Relaxed crystal structures

CuAuS (Cmme), relaxed in r2SCAN:
{"group": "Cmme", "cell": {"a": 7.483, "b": 7.149, "c": 4.941}, "sites": [["Cu", "4c", 0, 0, 0], ["Au", "4f", 0.25, 0.25, 0.5], ["S", "4g", 0, 0.25, 0.2314]]}
